Relaxed structures: amorphous SiO2/HfO2 with an oxide layer of 50% V and 50% Yb

Each slab has the added oxide between SiO2 below and HfO2 above. Learned potentials melted, quenched and relaxed it. DFT then relaxed only its middle, for up to 12 steps.

A slab (Hf24O112Si24V4Yb4), relaxed in r2SCAN:
168
Lattice="10.5 0 0 0 10.5 0 0 0 30" pbc="T T F"
O 9.397 2.346 5.418
O 8.346 4.826 5.425
O 0.727 4.237 5.451
Si 9.644 3.925 5.819
O 1.41 1.772 5.887
O 10.32 10.194 5.908
O 6.551 6.678 6.031
O 3.377 3.662 6.095
Si 10.37 1.303 6.204
Si 1.814 3.294 6.298
O 2.364 9.515 6.412
Si 7.235 5.285 6.541
O 4.699 8.564 6.636
O 6.019 4.172 6.686
Si 0.819 9.331 6.863
O 4.219 6.012 6.956
Si 5.361 7.169 7.023
Si 4.443 4.417 7.079
O 0.429 7.787 7.192
O 9.6 4.135 7.406
Si 3.451 9.07 7.541
O 9.992 1.498 7.785
O 1.483 3.366 7.896
O 7.773 5.666 8.051
O 2.749 7.837 8.378
O 0.869 9.965 8.363
Si 0.24 4.218 8.525
Si 1.226 7.245 8.54
O 4.053 10.207 8.543
O 4.112 3.984 8.603
O 0.948 5.666 8.636
O 5.928 7.349 8.551
Si 10.428 0.563 9.038
Si 7.26 6.744 9.218
O 5.304 1.553 9.574
O 0.449 7.752 9.824
O 8.3 7.842 9.801
O 9.231 10.298 9.803
O 7.759 2.674 9.903
Si 4.449 0.204 10.005
O 0.825 1.444 10.041
O 10.085 3.883 9.965
Si 3.884 4.128 10.195
Si 6.342 2.272 10.533
O 6.616 6.082 10.547
O 3.57 5.636 10.697
O 3.146 0.577 10.811
O 2.813 3.116 10.799
Si 8.853 9.053 10.784
Si 8.952 3.222 10.938
O 5.513 3.776 10.906
O 5.36 9.81 10.997
Si 2.024 1.673 11.127
O 2.513 8.264 11.22
Si 0.902 7.851 11.356
Si 6.616 4.965 11.661
Si 2.956 6.752 11.738
O 8.084 4.36 11.763
O 10.101 8.678 11.841
O 7.739 9.547 11.809
O 6.502 1.469 11.899
O 9.405 2.174 12.012
O 1.352 6.425 12.094
Si 6.376 10.33 12.197
O 1.554 1.489 12.617
O 4.02 6.964 12.903
O 6.027 5.281 13.099
O 6.073 10.244 13.736
Yb 10.411 1.726 13.805
O 0.694 3.733 14.016
V 4.832 6.066 14.207
O 3.337 5.062 14.498
O 8.917 0.298 15.037
V 1.663 4.657 15.009
O 5.346 7.357 15.072
O 0.78 6.025 15.418
Yb 6.792 0.617 15.5
O 0.795 0.843 15.675
O 3.501 10.282 15.683
O 5.634 5.105 15.822
O 10.334 8.674 15.774
O 4.957 2.439 16.056
Si 10.111 10.27 16.056
O 7.96 2.368 16.23
O 2.938 7.557 16.271
O 1.88 3.642 16.422
Yb 2.852 1.551 16.551
Si 3.235 9.115 16.714
V 5.359 3.849 16.945
Hf 0.914 7.397 16.919
O 6.855 9.772 17.037
O 9.418 4.321 17.204
Yb 4.881 6.862 17.348
O 1.804 9.3 17.545
V 8.366 3.102 17.672
O 4.508 8.988 17.713
O 9.75 10.207 17.71
O 4.198 4.696 17.937
O 6.731 3.876 18.017
Hf 8.153 8.706 18.026
O 1.172 5.805 18.185
O 9.765 7.447 18.25
O 4.168 1.266 18.336
O 1.656 1.613 18.305
Hf 0.799 3.8 18.265
O 6.747 7.142 18.368
O 9.719 2.314 18.625
O 6.792 1.363 18.836
O 3.522 6.919 19.049
Hf 5.486 10.318 19.034
Hf 0.946 10.364 19.178
O 2.25 3.593 19.692
O 7.464 9.212 19.73
O 2.893 10.123 19.84
O 10.381 4.534 19.931
Hf 3.532 5.095 20.003
Hf 10.435 6.575 20.004
O 0.964 8.482 20.038
Hf 3.204 1.788 20.055
O 4.694 3.406 20.3
Hf 6.517 2.463 20.435
O 8.003 3.733 20.369
Hf 6.647 7.417 20.43
O 5.044 8.735 20.395
Hf 3.049 8.196 20.506
Hf 9.648 2.716 20.646
O 5.033 0.909 20.842
O 1.16 1.178 20.789
O 8.524 6.591 20.798
O 5.086 6.105 20.936
O 1.846 6.202 20.904
O 8.413 1.22 20.984
O 3.227 2.254 22.529
O 6.728 2.256 22.529
O 10.221 2.258 22.531
O 3.227 7.506 22.541
O 6.728 7.508 22.542
O 10.22 7.509 22.543
O 3.229 4.981 22.732
O 6.731 4.981 22.734
O 10.23 4.983 22.736
O 3.229 10.227 22.726
O 6.73 10.228 22.729
O 10.228 10.23 22.729
Hf 1.479 0.843 23.012
Hf 4.981 0.842 23.012
Hf 8.478 0.846 23.015
Hf 1.479 6.095 23.026
Hf 4.981 6.094 23.026
Hf 8.479 6.099 23.029
Hf 3.229 3.505 24.115
Hf 6.73 3.505 24.117
Hf 10.229 3.507 24.118
Hf 3.229 8.761 24.121
Hf 6.729 8.76 24.124
Hf 10.228 8.762 24.125
O 1.478 2.213 24.483
O 4.979 2.212 24.484
O 8.477 2.213 24.489
O 1.483 4.653 24.549
O 4.979 4.652 24.548
O 8.481 4.654 24.55
O 1.476 7.466 24.496
O 4.978 7.465 24.498
O 8.476 7.466 24.504
O 1.48 9.908 24.543
O 4.978 9.908 24.544
O 8.479 9.909 24.546

A slab (Hf24O112Si24V4Yb4), relaxed in r2SCAN:
168
Lattice="10.5 0 0 0 10.5 0 0 0 30" pbc="T T F"
O 9.19 0.723 5.416
O 6.332 1.3 5.396
O 3.861 0.31 5.559
O 1.359 10.039 5.642
O 3.289 8.157 5.823
O 3.444 5.372 5.975
Si 7.74 1.018 6.17
Si 4.929 1.329 6.249
Si 2.856 9.693 6.205
Si 10.483 0.13 6.287
O 4.402 2.863 6.329
Si 3.821 6.833 6.602
O 5.456 6.79 6.619
Si 3.469 4.04 6.925
O 7.414 4.981 6.889
O 1.947 3.514 6.975
O 8.003 7.577 6.985
O 7.447 10.14 6.952
O 9.841 3.925 7.123
O 0.426 1.409 7.158
O 7.867 2.301 7.157
O 9.927 9.384 7.161
Si 6.879 6.454 7.314
Si 0.567 2.962 7.549
Si 8.284 3.799 7.584
Si 8.409 9.022 7.59
O 5.157 0.792 7.783
O 3.045 9.826 7.835
O 3.082 6.84 8.08
O 3.98 4.497 8.43
O 5.314 8.679 8.603
Si 4.472 10.071 8.609
O 6.716 6.516 8.933
O 0.556 2.949 9.167
O 8.104 3.951 9.176
O 8.279 9.181 9.182
Si 3.36 5.751 9.259
Si 5.7 7.473 9.698
O 2.105 5.092 10.051
O 4.206 0.034 10.15
O 4.413 6.592 10.208
Si 0.854 4.053 10.313
O 10.101 5.054 10.607
Si 7.635 9.386 10.644
O 6.576 8.157 10.89
O 6.677 0.194 11.009
Si 5.11 0.217 11.471
O 1.076 3.137 11.663
O 8.897 9.496 11.664
Si 9.467 5.237 12.08
O 8.041 5.98 12.218
O 4.585 1.462 12.389
O 4.882 9.415 12.485
O 2.309 7.589 12.577
O 9.963 1.23 12.734
O 5.486 5.323 12.721
Si 0.044 2.738 12.848
O 9.305 3.769 12.772
O 0.13 6.047 12.897
O 2.315 10.268 12.894
O 2.718 5.125 13.046
Si 9.201 10.339 13.007
V 3.227 8.974 13.143
Si 6.892 5.893 13.373
Si 1.633 6.324 13.381
Si 4.209 4.869 13.587
O 7.865 10.403 13.912
Si 4.287 1.771 13.973
O 4.397 3.36 14.093
O 6.588 7.324 14.086
O 10.129 9.52 14.154
O 0.792 2.993 14.284
Yb 6.141 9.339 14.579
O 7.38 5.045 14.67
O 3.761 8.908 14.787
O 5.178 0.808 14.881
O 2.849 1.484 14.884
O 1.558 6.654 14.943
O 4.261 5.78 14.975
Si 1.587 2.353 15.519
V 9.162 9.656 15.633
O 7.913 8.531 15.822
Yb 7.511 6.441 16.146
O 8.571 0.639 16.297
O 0.626 1.321 16.335
Yb 3.661 10.381 16.36
O 2.226 3.351 16.638
V 4.509 5.634 16.659
O 5.623 9.588 16.822
Yb 1.234 7.105 16.863
O 5.437 4.252 17.049
O 10.143 9.003 16.957
O 9.409 3.625 17.123
O 9.542 6.379 17.095
O 5.563 6.891 17.091
O 2.344 8.915 17.254
Hf 9.621 1.709 17.594
O 3.082 5.712 17.644
V 9.411 4.981 18.17
O 7.563 5.346 18.436
O 3.908 0.083 18.601
Hf 2.309 3.774 18.588
O 0.746 5.124 18.564
O 7.648 2.543 18.718
Hf 5.766 9.095 18.661
O 0.791 2.391 18.765
O 7.612 8.095 18.802
O 4.21 2.897 18.906
Hf 6.109 3.787 18.899
Hf 9.555 8.89 18.933
O 8.722 0.239 19
O 0.786 7.69 18.994
O 4.161 7.981 19.085
Hf 2.419 9.162 19.249
O 0.589 10.173 19.376
O 6.045 0.117 20.017
O 9.39 5.45 20.103
O 2.613 5.256 20.218
O 5.785 5.321 20.171
Hf 7.607 6.607 20.245
Hf 4.223 1.312 20.253
Hf 7.676 1.364 20.335
Hf 0.816 6.266 20.363
Hf 4.185 6.538 20.448
Hf 0.904 1.327 20.458
O 2.628 0.105 20.722
O 2.47 2.607 20.779
O 6.002 2.585 20.788
O 9.344 7.912 20.784
O 9.508 2.16 20.883
O 2.416 7.741 20.898
O 5.978 7.755 20.877
O 0.717 1.351 22.479
O 4.213 1.352 22.481
O 7.716 1.351 22.48
O 0.717 6.602 22.483
O 4.214 6.601 22.484
O 7.713 6.603 22.484
O 0.714 3.873 22.672
O 4.215 3.873 22.677
O 7.715 3.873 22.675
O 0.715 9.123 22.674
O 4.218 9.125 22.673
O 7.714 9.123 22.677
Hf 2.464 2.755 22.965
Hf 5.964 2.756 22.965
Hf 9.465 2.755 22.964
Hf 2.466 8.005 22.967
Hf 5.963 8.004 22.97
Hf 9.465 8.005 22.969
Hf 0.716 0.09 24.061
Hf 4.216 0.09 24.062
Hf 7.715 0.088 24.063
Hf 0.715 5.338 24.062
Hf 4.214 5.339 24.065
Hf 7.715 5.339 24.063
O 2.463 1.379 24.437
O 5.966 1.373 24.432
O 9.465 1.375 24.433
O 2.465 6.63 24.44
O 5.962 6.624 24.44
O 9.465 6.626 24.437
O 2.462 4.188 24.491
O 5.966 4.184 24.494
O 9.465 4.186 24.492
O 2.466 9.439 24.49
O 5.964 9.433 24.499
O 9.466 9.435 24.495

A slab (Hf24O112Si24V4Yb4), relaxed in r2SCAN:
168
Lattice="10.5 0 0 0 10.5 0 0 0 29" pbc="T T F"
O 3.067 4.83 5.06
O 4.667 7.1 5.128
O 5.625 4.54 5.18
O 2.52 8.545 5.255
O 5.421 1.825 5.441
O 1.335 2.779 5.47
O 0.708 10.421 5.513
Si 4.436 5.567 5.574
O 0.04 7.7 5.59
O 4.965 9.688 5.573
O 9.241 5.176 5.7
O 7.597 3.036 5.939
Si 4.02 8.399 5.864
O 3.071 0.876 5.961
Si 5.995 3.208 6.045
Si 1.106 8.886 5.973
Si 1.522 1.25 6.075
Si 2.011 4.146 6.102
Si 4.64 0.647 6.207
Si 10.241 6.297 6.368
O 1.077 5.396 6.556
Si 8.636 4.002 6.67
O 4.352 5.691 7.195
O 9.753 3.099 7.411
O 2.792 3.655 7.455
O 3.855 8.33 7.494
O 1.115 1.322 7.62
O 5.402 3.393 7.569
O 1.316 8.785 7.599
O 5.012 0.699 7.791
O 7.817 4.798 7.826
O 9.558 6.74 7.787
Si 4.153 4.334 8.054
Si 10.461 2.067 8.429
Si 2.661 8.774 8.517
Si 8.626 5.834 8.756
O 9.526 0.842 9.025
O 3.107 10.172 9.175
Si 4.432 0.582 9.309
O 7.784 7.024 9.512
O 4.192 4.586 9.638
O 2.33 7.623 9.647
O 0.49 2.799 9.807
O 4.049 2.055 9.886
O 9.004 4.877 10.04
O 0.68 9.438 10.028
O 6.403 3.276 10.213
Si 9.906 10.373 10.292
Si 4.761 3.354 10.54
O 10.161 7.156 10.54
O 5.41 10.49 10.474
Si 1.058 7.973 10.608
O 8.679 9.366 10.643
Si 8.633 7.733 10.725
V 7.848 3.895 10.962
O 8.794 2.493 11.22
Si 10.45 2.398 11.309
O 0.007 0.801 11.506
O 3.565 9.454 11.979
Si 5.069 10.037 12.022
O 4.688 3.546 12.112
O 8.018 7.212 12.11
O 1.453 7.954 12.161
O 6.118 8.889 12.393
O 0.522 3.301 12.485
O 7.45 4.262 12.512
O 5.549 6.29 12.672
Si 6.62 7.46 12.908
Si 2.569 8.738 13.023
O 5.145 0.7 13.153
O 2.404 5.02 13.207
Yb 6.411 2.356 13.379
Hf 4.341 5.061 13.609
Si 1.158 4.155 13.736
O 8.23 1.132 13.754
O 1.835 9.922 13.88
O 3.369 7.694 13.956
O 10.476 5.06 14.465
O 6.957 7.597 14.486
O 5.202 3.537 14.567
O 1.682 3.185 14.908
O 9.881 10.138 15.323
V 8.271 1.075 15.433
O 6.549 1.682 15.534
O 9.369 7.167 15.481
V 1.16 10.068 15.534
O 4.538 5.727 15.57
Si 7.746 6.776 15.638
O 7.447 5.225 15.667
Yb 4.506 0.769 15.878
Hf 3.413 7.357 15.929
O 9.203 2.366 15.975
O 1.825 5.962 16.045
O 1.594 8.496 15.974
O 2.256 0.828 16.093
V 0.154 5.855 16.086
O 4.251 9.146 16.355
Yb 5.886 4.085 16.519
Hf 2.005 3.042 16.841
O 3.982 2.677 16.869
O 7.966 0 16.983
O 7.488 7.646 17.025
Hf 9.356 8.84 17.039
O 0.11 4.404 17.205
O 10.398 6.904 17.649
O 0.357 9.943 17.581
O 4.908 0.513 17.943
O 0.789 1.926 17.942
O 3.912 7.135 17.932
Hf 9.446 2.683 18.04
O 7.426 2.695 18.083
O 2.546 4.253 18.445
O 7.352 5.458 18.395
Hf 4.259 9.155 18.431
O 5.197 4.114 18.922
O 8.643 9.065 18.931
Hf 7.325 0.274 19.01
Yb 4.144 2.201 19.082
Hf 7.393 7.368 19.092
O 2.5 9.548 19.131
Hf 0.252 5.606 19.236
O 6.145 9.11 19.217
Hf 0.932 0.251 19.293
Hf 3.822 5.65 19.287
O 9.217 1.2 19.548
O 9.361 4.017 19.507
Hf 7.165 4.016 19.612
O 2.038 6.455 19.836
O 2.276 1.584 19.882
O 6.029 1.679 19.92
O 5.628 6.643 19.888
O 9.215 6.683 19.886
O 0.476 0.122 21.435
O 3.975 0.12 21.436
O 7.476 0.121 21.433
O 0.477 5.372 21.436
O 3.975 5.37 21.438
O 7.474 5.371 21.436
O 0.478 2.649 21.629
O 3.977 2.648 21.63
O 7.476 2.648 21.629
O 0.477 7.899 21.63
O 3.976 7.897 21.633
O 7.477 7.897 21.629
Hf 2.226 1.535 21.92
Hf 5.726 1.535 21.919
Hf 9.227 1.536 21.918
Hf 2.226 6.784 21.922
Hf 5.726 6.784 21.921
Hf 9.227 6.785 21.92
Hf 0.477 4.12 23.019
Hf 3.977 4.12 23.02
Hf 7.477 4.12 23.02
Hf 0.477 9.372 23.02
Hf 3.978 9.37 23.02
Hf 7.477 9.371 23.017
O 2.224 0.165 23.393
O 5.727 0.166 23.392
O 9.225 0.165 23.39
O 2.228 2.973 23.444
O 5.727 2.975 23.444
O 9.226 2.973 23.443
O 2.224 5.415 23.396
O 5.726 5.416 23.395
O 9.226 5.414 23.393
O 2.226 8.224 23.445
O 5.728 8.226 23.443
O 9.227 8.224 23.445

A slab (Hf24O112Si24V4Yb4), relaxed in r2SCAN:
168
Lattice="10.5 0 0 0 10.5 0 0 0 30" pbc="T T F"
O 4.816 9.271 5.432
O 5.303 1.534 5.558
O 7.318 10.379 5.643
O 2.946 6.941 5.655
O 1.127 8.597 5.746
O 5.71 4.229 5.859
Si 5.718 0.02 6.005
O 1.994 0.681 6.075
O 5.503 6.865 6.14
Si 4.252 7.87 6.147
O 0.053 6.23 6.222
Si 1.434 7.113 6.34
O 9.991 10.393 6.349
Si 5.011 2.874 6.44
O 3.381 3.003 6.406
O 7.854 5.862 6.357
O 0.699 2.908 6.515
O 8.59 2.023 6.632
Si 6.28 5.552 6.646
Si 1.025 9.971 6.574
Si 8.499 0.38 6.655
Si 2.096 2.129 6.831
Si 9.253 5.872 7.19
Si 9.8 2.844 7.362
O 5.594 0.103 7.628
O 3.852 8.416 7.614
O 9.397 4.352 7.728
O 5.571 2.79 7.984
O 1.685 7.072 7.96
O 1.512 9.627 8.104
O 8.112 10.235 8.098
O 6.005 5.307 8.247
O 2.183 1.842 8.435
O 9.069 6.907 8.453
Si 2.499 8.381 8.496
O 10.091 1.973 8.699
Si 6.66 10.375 8.81
Si 5.738 3.947 9.123
O 6.387 8.858 9.346
Si 0.977 1.838 9.574
O 6.604 0.884 10.024
O 4.32 4.122 9.967
Si 9.419 7.188 10.005
O 2.866 8.304 10.05
O 10.017 8.685 10.298
O 1.042 0.427 10.393
O 6.807 3.777 10.391
O 0.887 3.088 10.564
O 10.392 6.097 10.584
Si 6.578 7.969 10.636
O 7.898 7.075 10.665
O 5.202 7.169 10.899
Si 3.651 7.506 11.204
Si 0.126 9.881 11.229
O 3.011 6.008 11.393
Si 3.857 4.531 11.484
Yb 0.897 4.751 11.789
O 9.425 0.202 11.895
Yb 7.5 0.69 11.863
O 6.708 9.016 11.933
Si 6.661 3.987 12.023
O 2.773 3.722 12.301
O 5.231 4.671 12.353
O 1.017 9.205 12.445
O 3.524 8.447 12.523
O 7.758 4.987 12.653
O 6.739 2.516 12.82
O 10.202 5.514 13.425
O 8.377 7.637 13.38
Si 2.259 8.96 13.42
Si 8.693 6.002 13.515
Si 7.085 8.66 13.517
O 7.133 10.266 13.969
O 2.588 10.392 14.241
O 6.001 7.891 14.404
O 2.083 7.823 14.56
Yb 6.175 1.52 14.734
O 4.471 3.018 14.773
O 8.109 5.796 15.106
O 4.107 5.582 15.758
V 3.026 0.438 15.883
O 4.711 0.344 15.962
O 0.169 2 15.988
O 7.809 2.04 15.953
Hf 2.058 6.482 15.974
Yb 6.098 6.726 16.026
V 3.872 3.801 16.105
O 0.116 6.395 16.168
Si 9.09 6.03 16.422
V 9.203 1.354 16.622
O 2.787 2.14 16.584
O 2.069 4.441 16.605
O 9.109 10.16 16.663
O 2.165 10.008 16.954
O 8.3 7.33 17.081
O 5.238 3.538 17.226
O 8.931 4.646 17.241
O 5.574 8.106 17.455
Hf 1.083 2.987 17.592
O 2.377 7.436 17.601
O 9.617 2.102 18.232
Hf 8.9 8.865 18.319
O 4.112 5.231 18.711
O 7.271 10.401 18.709
O 6.895 5.214 18.802
Hf 1.797 8.893 18.771
O 0.095 10.061 18.837
V 5.296 3.958 19.007
O 0.282 4.449 18.995
O 10.339 7.573 19.006
Hf 5.664 9.109 19.025
Hf 8.653 3.92 19.069
O 3.681 9.853 19.089
O 1.735 1.932 19.256
O 6.901 2.815 19.313
O 7.555 8.107 19.633
O 4.355 2.674 19.68
Hf 0.079 1.036 20.242
Hf 0.394 6.063 20.208
Hf 3.498 0.955 20.267
Hf 7.369 1.129 20.326
O 2.08 7.523 20.258
O 5.188 7.578 20.314
Hf 3.629 6.248 20.364
Hf 6.944 6.414 20.374
O 9.078 2.437 20.564
O 8.872 5.382 20.643
O 5.479 0.192 20.739
O 1.819 10.439 20.848
O 8.935 10.379 20.828
O 5.396 5.015 20.861
O 2.039 5.06 20.876
O 0.178 1.08 22.446
O 3.678 1.084 22.44
O 7.174 1.081 22.442
O 3.68 6.334 22.448
O 0.175 6.33 22.451
O 7.176 6.33 22.451
O 0.179 3.803 22.641
O 3.673 3.807 22.643
O 7.174 3.806 22.642
O 0.175 9.054 22.637
O 3.674 9.059 22.645
O 7.177 9.053 22.641
Hf 1.925 4.919 22.935
Hf 5.424 4.921 22.936
Hf 8.928 4.92 22.933
Hf 1.924 10.17 22.927
Hf 5.427 10.168 22.928
Hf 8.925 10.169 22.927
Hf 0.176 2.334 24.028
Hf 3.675 2.331 24.027
Hf 7.174 2.333 24.026
Hf 0.176 7.586 24.03
Hf 3.675 7.584 24.032
Hf 7.176 7.582 24.032
O 1.933 1.038 24.4
O 5.427 1.038 24.4
O 8.918 1.041 24.398
O 1.932 6.291 24.404
O 5.426 6.287 24.41
O 8.927 6.29 24.406
O 1.924 3.478 24.46
O 5.421 3.478 24.456
O 8.927 3.48 24.453
O 1.921 8.731 24.454
O 5.427 8.728 24.454
O 8.926 8.732 24.454

A slab (Hf24O112Si24V4Yb4), relaxed in r2SCAN:
168
Lattice="10.5 0 0 0 10.5 0 0 0 29" pbc="T T F"
O 3.835 1.949 5.016
O 5.42 7.312 5.014
O 4.566 9.791 5.098
O 7.179 9.641 5.176
O 4.214 4.76 5.263
O 2.009 0.063 5.449
O 0.617 8.298 5.506
O 9.753 10.49 5.508
O 0.619 5.64 5.642
O 2.869 7.014 5.553
Si 5.799 8.831 5.581
Si 3.579 0.453 5.659
Si 4.319 6.324 5.758
O 7.817 1.751 5.865
Si 3.627 3.347 5.862
Si 8.202 0.136 5.988
O 2.006 3.444 6.039
Si 0.658 9.84 6.004
O 9.778 3.491 6.15
Si 1.352 7.005 6.102
Si 0.667 4.243 6.472
Si 8.435 2.931 6.85
O 3.978 0.544 7.237
O 5.976 8.555 7.174
O 4.425 3.103 7.257
O 7.401 4.099 7.373
O 4.625 6.351 7.361
O 0.725 9.852 7.613
O 8.092 10.269 7.582
O 1.272 7.04 7.735
O 9.27 6.103 7.919
Si 4.677 1.736 8.096
O 0.771 4.534 8.07
O 8.822 2.155 8.217
Si 5.634 7.336 8.187
O 6.238 1.427 8.42
Si 7.953 5.259 8.406
Si 0.281 5.997 8.543
Si 7.788 0.97 8.631
O 6.863 6.361 8.636
Si 1.096 9.743 9.176
O 2.566 9.154 9.447
O 3.985 1.924 9.541
O 5.032 8.089 9.464
O 1.07 0.805 9.565
O 8.302 4.57 9.832
O 0.001 3.172 10.1
O 10.479 8.878 10.069
O 8.134 0.627 10.171
O 0.117 5.796 10.164
Si 3.707 8.421 10.35
O 3.792 4.373 10.572
Si 9.714 4.464 10.62
Si 0.79 1.912 10.679
O 3.112 6.939 10.659
Si 3.626 2.783 10.848
O 2.14 2.425 11.343
Si 3.545 5.658 11.535
Si 8.843 0.69 11.633
Si 9.956 8.468 11.574
O 4.097 9.255 11.654
O 10.358 1.213 11.781
O 9.025 7.149 11.902
O 4.501 2.334 12.113
O 8.971 9.654 12.123
O 9.381 4.152 12.186
O 2.103 5.349 12.336
O 0.834 8.104 12.429
O 8.01 1.752 12.546
O 4.683 5.944 12.597
V 8.087 3.41 13.228
O 6.349 3.64 13.168
V 1.357 6.613 13.255
Si 8.94 6.653 13.476
Yb 4.921 9.768 13.468
Si 5.091 2.603 13.587
O 7.805 5.553 13.718
O 10.408 5.926 13.86
O 5.465 1.161 14.126
O 6.215 8.046 14.146
Yb 5.745 5.6 14.347
O 8.993 7.921 14.448
O 2.369 6.93 14.527
O 4.396 3.634 14.633
O 8.345 3.07 14.819
O 1.739 9.837 14.885
O 4.279 9.113 15.345
O 1.079 1.973 15.741
V 5.88 8.276 15.817
O 9.755 10.366 15.922
V 0.943 0.302 16.015
Yb 2.593 8.275 16.216
O 6.409 4.66 16.347
O 4.938 6.829 16.315
Hf 9.203 8.495 16.321
O 6.438 9.845 16.361
O 7.395 7.321 16.571
Yb 4.496 3.577 16.8
O 9.771 3.837 16.756
Hf 7.88 3.339 16.945
O 0.464 7.993 17.111
O 2.559 4.693 17.244
O 6.119 2.151 17.316
Hf 1.028 3.343 17.305
O 3.096 2.155 17.45
O 1.692 10.262 17.547
O 8.253 9.313 17.89
Hf 6.355 6.158 18.011
Hf 6.669 0.372 18.079
O 8.386 1.604 18.111
O 3.101 8.207 18.278
O 7.929 4.825 18.356
O 4.73 5.125 18.631
O 0.704 1.888 18.764
O 5.826 8.043 18.768
O 0.667 4.704 18.926
O 4.741 0.162 19.008
Hf 2.711 1.306 19.086
Hf 1.099 8.502 19.113
Hf 2.748 5.059 19.227
O 10.029 7.21 19.464
Hf 8.475 8.531 19.648
Hf 9.514 1.367 19.738
Hf 9.391 5.147 19.74
Hf 4.312 8.839 19.675
O 10.138 9.857 19.675
O 2.705 3.181 19.993
O 7.635 6.672 20.011
O 7.538 10.387 20.041
O 2.223 6.834 20.06
O 2.378 9.986 20.06
O 8.999 3.24 20.227
O 0.715 1.487 21.649
O 5.961 1.503 21.648
O 5.964 4.993 21.648
O 0.712 8.496 21.643
O 5.962 8.49 21.641
O 0.719 4.99 21.65
O 3.24 1.497 21.847
O 8.489 1.496 21.843
O 3.242 4.994 21.844
O 8.494 4.991 21.837
O 3.239 8.495 21.836
O 8.486 8.492 21.847
Hf 2.127 3.245 22.135
Hf 7.373 3.245 22.133
Hf 2.127 6.745 22.127
Hf 7.376 6.74 22.129
Hf 2.124 10.244 22.13
Hf 7.377 10.245 22.129
Hf 4.71 1.496 23.234
Hf 9.96 1.492 23.231
Hf 4.712 4.995 23.233
Hf 9.96 4.991 23.23
Hf 4.71 8.494 23.224
Hf 9.963 8.492 23.229
O 0.753 3.24 23.605
O 6.004 3.248 23.608
O 0.754 6.747 23.597
O 6.004 6.745 23.6
O 0.753 10.24 23.603
O 6.003 10.246 23.596
O 3.563 3.248 23.664
O 8.812 3.245 23.659
O 3.563 6.748 23.654
O 8.813 6.738 23.657
O 3.563 10.243 23.655
O 8.814 10.245 23.657
